Relaxed surfaces of ZnP2K4 (R-3m)

Miller indices refer to the conventional cell with roughly a = 5.6 Å, c = 26.3 Å. A slab's termination, or an adsorbate's site, needn't be the most stable one. Unless it was free, the lattice is the bulk crystal's, which may come from another functional.

A (0001) slab (8 K, 4 P and 2 Zn atoms), relaxed in r2SCAN+rVV10:
14
Lattice="5.5794 0 0 -2.7897 4.8319 0 0 0 30.723" pbc="T T F"
K 0 0 7.84
P 0 3.221 8.826
K 2.79 1.611 9.791
Zn 0 3.221 11.019
K 0 0 12.369
P 0 3.221 13.215
K 2.79 1.611 14.285
K 0 3.221 16.438
P 2.79 1.611 17.508
K 0 0 18.354
Zn 2.79 1.611 19.704
K 0 3.221 20.932
P 2.79 1.611 21.897
K 0 0 22.883

A (10-11) slab (12 K, 6 P and 3 Zn atoms), relaxed in r2SCAN+rVV10:
21
Lattice="5.5794 0 0 -2.7897 8.8075 0 0 0 28.7098" pbc="T T F"
K 2.79 1.222 7.757
K 0 5.323 8.653
P 0 2.152 9.192
Zn 2.79 8.772 9.494
P 2.79 6.635 9.982
K 2.79 3.503 10.651
K 0 7.845 11.399
K 0 1.835 12.514
K 2.79 6.215 13.365
P 2.79 3.036 13.964
Zn 2.79 0.884 14.355
P 0 7.538 14.745
K 0 4.359 15.345
K 2.79 8.74 16.195
K 2.79 2.73 17.311
K 0 7.071 18.059
P 0 3.94 18.728
Zn 0 1.802 19.216
P 2.79 8.423 19.518
K 2.79 5.252 20.057
K 2.79 0.545 20.953

A (11-20) slab (16 K, 8 P and 4 Zn atoms), relaxed in r2SCAN+rVV10:
28
Lattice="9.2387 0 0 -3.3695 9.0573 0 0 0 23.9291" pbc="T T F"
K 0.331 3.241 7.68
K 5.538 5.816 7.68
K 5.049 1.732 7.825
K 0.821 7.326 7.825
Zn 0 0 7.928
P 2.085 0.677 8.061
P 3.784 8.381 8.061
Zn -1.685 4.529 10.316
P 5.475 3.848 10.365
P 0.394 5.209 10.365
K 7.526 1.12 10.695
K 2.519 2.605 10.655
K 3.351 6.452 10.655
K -1.656 7.937 10.695
K 0.028 3.408 13.234
K 5.841 5.649 13.234
K 5.035 1.924 13.274
K 0.834 7.134 13.274
Zn 0 0 13.613
P 2.079 0.681 13.564
P 3.79 8.377 13.564
P 5.469 3.852 15.868
P 0.401 5.205 15.868
Zn -1.685 4.529 16.001
K 2.505 2.797 16.104
K 3.364 6.26 16.104
K 7.223 1.287 16.249
K -1.354 7.77 16.249

A (0001) slab (12 K, 6 P and 3 Zn atoms), relaxed in r2SCAN+rVV10 with the first 7 atoms held:
21
Lattice="5.5794 0 0 -2.7897 4.8319 0 0 0 39.382" pbc="T T F"
K 0 3.221 16.439
P 2.79 1.611 17.499
K 0 0 18.373
Zn 2.79 1.611 19.691
K 0 3.221 21.009
P 2.79 1.611 21.883
K 0 0 22.943
K 0 0 7.84
P 0 3.221 8.826
K 2.79 1.611 9.791
Zn 0 3.221 11.019
K 0 0 12.369
P 0 3.221 13.215
K 2.79 1.611 14.285
K 2.79 1.611 25.097
P 0 0 26.167
K 0 3.221 27.013
Zn 0 0 28.363
K 2.79 1.611 29.591
P 0 0 30.556
K 0 3.221 31.542
